Relaxed structures from a DFT study of these cases:
- the reaction Hf(OCH3)* + F* + CH3OH(g) → Hf(OCH3)2* + HF(g) at a top Hf atom (originally bonded to 6 F) on amorphous HfF4
- the reaction Hf(OCH3)2* + 2 F* → Hf vacancy + HfF2(OCH3)2(g) at a top Hf atom (originally bonded to 6 F) on amorphous HfF4
- the reaction Hf* + 4 F* → Hf vacancy + HfF4(g) at a top Hf atom (originally bonded to 6 F) on amorphous HfF4
- the reaction Hf* + 4 F* + 2 CH3OH(g) → Hf vacancy + HfF2(OCH3)2(g) + 2 HF(g) at a top Hf atom (originally bonded to 6 F) on amorphous HfF4
- the reaction Hf(OCH3)* + F* + Si(CH3)3(OCH3)(g) → Hf(OCH3)2* + SiF(CH3)3(g) at a top Hf atom (originally bonded to 6 F) on amorphous HfF4
- the reaction Hf* + 4 F* + 2 Si(CH3)3(OCH3)(g) → Hf vacancy + HfF2(OCH3)2(g) + 2 SiF(CH3)3(g) at a top Hf atom (originally bonded to 6 F) on amorphous HfF4
- a top Hf atom (originally bonded to 6 F) carrying 1 OCH3 (the surface has 1 F fewer) on amorphous HfF4
- a top Hf atom (originally bonded to 6 F) carrying 2 OCH3 (the surface has 2 F fewer) on amorphous HfF4

They can include metastable forms and reference structures, such as a clean host or a free molecule. Learned potentials proposed many of the starting structures, and made any amorphous part.

A slab (C2F82H6Hf21O2), relaxed in r2SCAN+rVV10 with the first 41 atoms held:
113
Lattice="11.8 0 0 0 11.8 0 0 0 30" pbc="T T F"
F 5.717 9.584 6
F 1.492 7.548 6.907
F 9.397 2.659 7.144
F 1.214 11.111 7.293
F 5.964 4.958 7.647
F 2.848 3.16 7.697
F 9.274 11.02 7.718
F 5.382 11.571 7.737
F 3.58 6.214 7.822
F 3.494 8.928 7.803
Hf 5.394 9.531 7.841
F 5.854 7.575 8.051
F 11.416 1.073 8.326
F 5.754 2.096 8.572
F 0.294 3.442 8.555
F 7.288 9.639 8.612
F 8.407 6.707 8.658
Hf 2.073 7.484 8.687
Hf 10.201 2.698 8.822
F 10.072 4.825 8.817
F 11.653 7.276 8.796
F 3.118 0.094 8.944
F 1.584 5.478 9.087
Hf 5.205 5.897 9.073
Hf 1.021 11.507 9.11
F 1.482 9.423 9.271
Hf 2.189 3.504 9.42
Hf 8.826 10.73 9.517
Hf 5.036 0.693 9.615
F 9.318 0.978 9.594
F 9.474 8.8 9.646
Hf 9.971 6.732 9.745
F 4.931 10.3 9.732
F 11.016 10.793 9.744
F 8.427 3.249 9.844
F 3.878 7.447 9.807
F 1.375 1.622 9.867
F 7.02 11.754 9.894
F 3.743 4.77 10.005
F 3.712 2.307 10.123
F 6.196 4.356 10.172
F 6.271 6.851 10.533
F 1.636 7.318 10.842
F 10.861 2.783 10.882
F 10.906 5.321 10.988
F 1.729 11.224 11.125
F 6.022 1.925 11.173
F 1.283 3.856 11.31
F 8.667 6.618 11.311
F 11.052 7.739 11.302
F 4.159 0.239 11.478
Hf 7.344 3.396 11.537
F 7.414 8.904 11.528
F 9.025 11.052 11.579
F 8.415 1.65 12.035
F 11.291 0.429 12.079
F 9.141 4.077 12.211
F 6.868 5.168 12.382
F 2.379 9.209 12.43
Hf 11.311 4.005 12.502
Hf 6.994 7.28 12.481
Hf 0.839 7.806 12.616
F 4.96 7.154 12.656
F 11.69 9.639 12.727
Hf 2.882 11.152 12.793
F 0.513 5.794 12.885
F 4.655 10.101 12.878
F 2.392 1.392 13.015
Hf 9.698 0.465 13.109
F 4.207 4.441 13.286
F 10.53 2.377 13.478
F 6.798 2.948 13.51
F 2.547 6.875 13.468
F 1.119 3.423 13.745
F 4.617 1.476 13.819
F 8.504 6.957 13.811
F 10.904 7.664 13.821
F 6.695 8.796 13.929
F 9.483 10.36 13.925
F 1.3 11.085 14.032
F 6.558 11.526 13.951
F 10.394 4.923 14.151
Hf 3.089 2.899 14.306
F 6.164 6.225 14.491
Hf 4.184 6.258 14.506
F 8.382 1.189 14.623
F 1.126 8.579 14.625
F 10.916 0.166 14.768
Hf 11.387 9.92 14.848
F 3.599 10.998 14.798
F 4.245 8.371 14.857
Hf 5.427 10.06 14.887
Hf 6.383 1.635 15.032
F 2.814 4.748 15.164
Hf 9.931 6.585 15.371
F 4.912 3.092 15.453
F 2.497 1.969 15.81
O 10.087 8.631 15.912
F 5.565 0.095 16.076
F 11.568 6.177 16.252
F 4.311 6.34 16.388
F 6.214 9.399 16.481
F 0.263 10.38 16.545
F 7.12 2.345 16.61
O 8.603 6.059 16.58
H 6.974 4.903 17.047
H 9.296 10.225 16.998
C 9.509 9.161 17.13
H 6.762 6.65 17.283
H 8.573 8.645 17.335
C 7.464 5.82 17.376
H 10.216 9.037 17.949
H 7.77 5.705 18.418

A slab (C2F82H6Hf21O2), relaxed in r2SCAN+rVV10 with the first 41 atoms held:
113
Lattice="11.8 0 0 0 11.8 0 0 0 30" pbc="T T F"
F 5.717 9.584 6
F 1.492 7.548 6.907
F 9.397 2.659 7.144
F 1.214 11.111 7.293
F 5.964 4.958 7.647
F 2.848 3.16 7.697
F 9.274 11.02 7.718
F 5.382 11.571 7.737
F 3.58 6.214 7.822
F 3.494 8.928 7.803
Hf 5.394 9.531 7.841
F 5.854 7.575 8.051
F 11.416 1.073 8.326
F 5.754 2.096 8.572
F 0.294 3.442 8.555
F 7.288 9.639 8.612
F 8.407 6.707 8.658
Hf 2.073 7.484 8.687
Hf 10.201 2.698 8.822
F 10.072 4.825 8.817
F 11.653 7.276 8.796
F 3.118 0.094 8.944
F 1.584 5.478 9.087
Hf 5.205 5.897 9.073
Hf 1.021 11.507 9.11
F 1.482 9.423 9.271
Hf 2.189 3.504 9.42
Hf 8.826 10.73 9.517
Hf 5.036 0.693 9.615
F 9.318 0.978 9.594
F 9.474 8.8 9.646
Hf 9.971 6.732 9.745
F 4.931 10.3 9.732
F 11.016 10.793 9.744
F 8.427 3.249 9.844
F 3.878 7.447 9.807
F 1.375 1.622 9.867
F 7.02 11.754 9.894
F 3.743 4.77 10.005
F 3.712 2.307 10.123
F 6.196 4.356 10.172
F 6.271 6.851 10.533
F 1.637 7.318 10.843
F 10.861 2.782 10.881
F 10.906 5.321 10.988
F 1.728 11.223 11.125
F 6.022 1.925 11.173
F 1.283 3.854 11.31
F 8.667 6.621 11.311
F 11.053 7.741 11.299
F 4.158 0.239 11.478
Hf 7.344 3.397 11.538
F 7.412 8.905 11.527
F 9.025 11.052 11.58
F 8.414 1.65 12.034
F 11.291 0.427 12.081
F 9.141 4.078 12.211
F 6.867 5.169 12.382
F 2.375 9.209 12.433
Hf 11.312 4.004 12.501
Hf 6.994 7.28 12.48
Hf 0.836 7.804 12.618
F 4.962 7.153 12.658
F 11.683 9.635 12.732
Hf 2.881 11.152 12.793
F 0.518 5.789 12.881
F 4.654 10.1 12.877
F 2.391 1.39 13.017
Hf 9.697 0.466 13.11
F 4.203 4.44 13.286
F 10.529 2.376 13.477
F 6.798 2.949 13.51
F 2.546 6.876 13.47
F 1.119 3.421 13.746
F 4.617 1.477 13.818
F 8.5 6.952 13.813
F 10.903 7.647 13.815
F 6.695 8.796 13.929
F 9.483 10.363 13.929
F 1.298 11.084 14.033
F 6.557 11.527 13.951
F 10.397 4.919 14.152
Hf 3.089 2.898 14.306
F 6.159 6.22 14.498
Hf 4.181 6.258 14.51
F 8.38 1.191 14.623
F 1.119 8.577 14.626
F 10.915 0.171 14.771
F 3.597 10.998 14.796
F 4.246 8.372 14.857
Hf 11.388 9.927 14.853
Hf 5.426 10.061 14.886
Hf 6.382 1.637 15.033
F 2.814 4.746 15.168
Hf 9.932 6.58 15.371
F 4.913 3.093 15.453
F 2.498 1.968 15.811
O 10.096 8.627 15.911
F 5.56 0.097 16.074
F 11.56 6.169 16.264
F 4.298 6.347 16.393
F 6.215 9.403 16.48
F 0.27 10.386 16.548
F 7.119 2.341 16.612
O 8.598 6.064 16.578
H 6.98 4.9 17.061
C 9.525 9.134 17.143
H 9.419 10.219 17.077
H 6.741 6.65 17.242
H 8.54 8.695 17.284
C 7.453 5.833 17.368
H 10.188 8.893 17.973
H 7.747 5.754 18.416

A slab (C2F82H6Hf21O2), relaxed in r2SCAN+rVV10 with the first 41 atoms held:
113
Lattice="11.8 0 0 0 11.8 0 0 0 30" pbc="T T F"
F 5.717 9.584 6
F 1.492 7.548 6.907
F 9.397 2.659 7.144
F 1.214 11.111 7.293
F 5.964 4.958 7.647
F 2.848 3.16 7.697
F 9.274 11.02 7.718
F 5.382 11.571 7.737
F 3.58 6.214 7.822
F 3.494 8.928 7.803
Hf 5.394 9.531 7.841
F 5.854 7.575 8.051
F 11.416 1.073 8.326
F 5.754 2.096 8.572
F 0.294 3.442 8.555
F 7.288 9.639 8.612
F 8.407 6.707 8.658
Hf 2.073 7.484 8.687
Hf 10.201 2.698 8.822
F 10.072 4.825 8.817
F 11.653 7.276 8.796
F 3.118 0.094 8.944
F 1.584 5.478 9.087
Hf 5.205 5.897 9.073
Hf 1.021 11.507 9.11
F 1.482 9.423 9.271
Hf 2.189 3.504 9.42
Hf 8.826 10.73 9.517
Hf 5.036 0.693 9.615
F 9.318 0.978 9.594
F 9.474 8.8 9.646
Hf 9.971 6.732 9.745
F 4.931 10.3 9.732
F 11.016 10.793 9.744
F 8.427 3.249 9.844
F 3.878 7.447 9.807
F 1.375 1.622 9.867
F 7.02 11.754 9.894
F 3.743 4.77 10.005
F 3.712 2.307 10.123
F 6.196 4.356 10.172
F 6.267 6.847 10.541
F 10.857 2.771 10.878
F 1.653 7.326 10.86
F 10.909 5.327 10.997
F 1.723 11.213 11.128
F 6.02 1.929 11.171
F 11.08 7.769 11.242
F 1.292 3.799 11.307
F 8.676 6.632 11.32
F 4.151 0.234 11.48
Hf 7.342 3.407 11.539
F 7.41 8.909 11.538
F 9.025 11.051 11.59
F 8.405 1.655 12.023
F 11.296 0.395 12.112
F 9.143 4.086 12.214
F 6.865 5.176 12.389
Hf 11.326 3.993 12.49
Hf 6.999 7.286 12.498
F 2.309 9.219 12.493
Hf 0.798 7.769 12.633
F 4.959 7.156 12.679
F 0.635 5.707 12.819
F 11.582 9.577 12.814
Hf 2.882 11.143 12.79
F 4.635 10.089 12.875
F 2.379 1.361 13.038
Hf 9.682 0.489 13.11
F 4.173 4.452 13.285
F 10.52 2.375 13.457
F 6.788 2.955 13.505
F 2.524 6.923 13.541
F 10.89 7.355 13.665
F 4.614 1.491 13.81
F 1.116 3.382 13.752
F 8.473 6.973 13.841
F 6.68 8.807 13.942
F 9.473 10.437 14.008
F 6.551 11.536 13.959
F 1.278 11.067 14.062
F 10.452 4.844 14.186
Hf 3.087 2.896 14.301
F 6.139 6.204 14.525
Hf 4.171 6.264 14.523
F 8.373 1.22 14.62
F 0.979 8.548 14.678
F 10.931 0.267 14.787
F 3.584 11.008 14.79
F 4.24 8.383 14.875
Hf 5.421 10.069 14.901
Hf 11.4 10.051 14.896
Hf 6.378 1.649 15.037
F 2.794 4.74 15.171
F 4.907 3.11 15.447
Hf 9.99 6.514 15.373
F 10.138 8.617 15.687
F 2.502 1.982 15.822
F 5.535 0.12 16.072
O 11.558 6.287 16.388
F 4.232 6.361 16.41
O 8.591 6.022 16.525
F 6.167 9.426 16.51
F 7.108 2.352 16.618
F 0.205 10.381 16.644
H 6.877 4.964 16.917
H 1.506 7.099 17.09
H 1.364 5.336 17.237
C 7.448 5.803 17.316
C 0.818 6.278 17.307
H 6.819 6.694 17.312
H 7.75 5.57 18.339
H 0.433 6.396 18.323

A slab (C2F82H6Hf21O2), relaxed in r2SCAN+rVV10 with the first 41 atoms held:
113
Lattice="11.8 0 0 0 11.8 0 0 0 30" pbc="T T F"
F 5.717 9.584 6
F 1.492 7.548 6.907
F 9.397 2.659 7.144
F 1.214 11.111 7.293
F 5.964 4.958 7.647
F 2.848 3.16 7.697
F 9.274 11.02 7.718
F 5.382 11.571 7.737
F 3.58 6.214 7.822
F 3.494 8.928 7.803
Hf 5.394 9.531 7.841
F 5.854 7.575 8.051
F 11.416 1.073 8.326
F 5.754 2.096 8.572
F 0.294 3.442 8.555
F 7.288 9.639 8.612
F 8.407 6.707 8.658
Hf 2.073 7.484 8.687
Hf 10.201 2.698 8.822
F 10.072 4.825 8.817
F 11.653 7.276 8.796
F 3.118 0.094 8.944
F 1.584 5.478 9.087
Hf 5.205 5.897 9.073
Hf 1.021 11.507 9.11
F 1.482 9.423 9.271
Hf 2.189 3.504 9.42
Hf 8.826 10.73 9.517
Hf 5.036 0.693 9.615
F 9.318 0.978 9.594
F 9.474 8.8 9.646
Hf 9.971 6.732 9.745
F 4.931 10.3 9.732
F 11.016 10.793 9.744
F 8.427 3.249 9.844
F 3.878 7.447 9.807
F 1.375 1.622 9.867
F 7.02 11.754 9.894
F 3.743 4.77 10.005
F 3.712 2.307 10.123
F 6.196 4.356 10.172
F 6.266 6.847 10.542
F 10.857 2.771 10.878
F 1.654 7.325 10.86
F 10.908 5.328 10.998
F 1.723 11.212 11.128
F 6.02 1.929 11.17
F 11.081 7.769 11.24
F 1.291 3.799 11.307
F 8.676 6.633 11.322
F 4.151 0.233 11.48
Hf 7.342 3.407 11.539
F 7.409 8.909 11.538
F 9.025 11.051 11.59
F 8.405 1.654 12.022
F 11.297 0.395 12.111
F 9.142 4.086 12.213
F 6.865 5.176 12.39
Hf 11.326 3.993 12.491
Hf 6.999 7.286 12.498
F 2.309 9.218 12.492
Hf 0.798 7.767 12.633
F 4.96 7.151 12.683
F 0.634 5.706 12.821
F 11.581 9.577 12.813
Hf 2.882 11.141 12.789
F 4.635 10.088 12.875
F 2.378 1.36 13.034
Hf 9.682 0.489 13.109
F 4.173 4.448 13.287
F 10.519 2.375 13.457
F 6.785 2.953 13.504
F 2.524 6.92 13.541
F 10.887 7.354 13.661
F 4.614 1.486 13.807
F 1.115 3.381 13.752
F 8.468 6.972 13.845
F 6.678 8.804 13.942
F 9.473 10.438 14.007
F 6.551 11.532 13.96
F 1.277 11.067 14.06
F 10.45 4.842 14.187
Hf 3.086 2.891 14.3
F 6.134 6.19 14.534
Hf 4.169 6.26 14.527
F 8.371 1.219 14.618
F 0.978 8.546 14.675
F 10.931 0.267 14.787
F 3.582 11.005 14.79
F 4.24 8.38 14.875
Hf 5.418 10.066 14.902
Hf 11.4 10.052 14.895
Hf 6.376 1.645 15.035
F 2.795 4.734 15.174
F 4.903 3.101 15.448
Hf 9.99 6.516 15.372
F 10.137 8.618 15.683
F 2.497 1.975 15.818
F 5.533 0.117 16.072
O 11.562 6.294 16.381
F 4.223 6.363 16.415
O 8.601 6.03 16.538
F 6.163 9.422 16.511
F 7.106 2.347 16.617
F 0.206 10.377 16.643
H 6.965 4.9 17.04
H 1.478 7.151 17.111
H 1.411 5.378 17.187
C 0.826 6.293 17.297
H 6.784 6.654 17.264
C 7.474 5.813 17.352
H 0.442 6.353 18.318
H 7.789 5.703 18.391
